Relaxed point defects in TiAl2 (I41/amd)

Each is one defect in a periodic cell, named by the atoms that it adds and removes. Nearby atoms may have rearranged, and its site needn't be the most stable one. Unless it was free, the lattice is the bulk crystal's, which may come from another functional.

One interstitial H atom (Al16HTi8), relaxed in r2SCAN with the lattice free:
25
Lattice="-3.9428 3.9481 0.0071 -9.8659 9.8831 12.1537 13.8114 -5.9323 -12.1524" pbc="T T T"
Al 7.892 -1.96 -8.17
Ti 5.93 0.018 -7.964
Al 5.921 -1.957 -6.072
Ti 5.876 0.017 -4.182
Al 3.946 2.082 -3.963
H 3.951 0.108 -3.692
Al 1.97 1.999 -2.068
Ti 0 3.976 -1.831
Al 0.001 1.993 0.028
Al -1.975 3.973 0.032
Al 1.977 3.976 0.026
Al 0.002 5.954 0.035
Ti -3.945 3.973 1.917
Ti 0.003 3.974 1.906
Al -1.973 2.002 2.109
Al -1.971 5.95 2.114
Al -5.917 7.925 3.986
Ti -3.956 5.951 4.184
Al -5.918 9.895 6.022
Al -5.92 5.955 6.071
Al -7.896 7.925 6.087
Ti -7.849 9.902 7.973
Al -5.922 7.855 8.187
Al -11.832 11.882 10.09
Ti -9.868 9.901 10.291
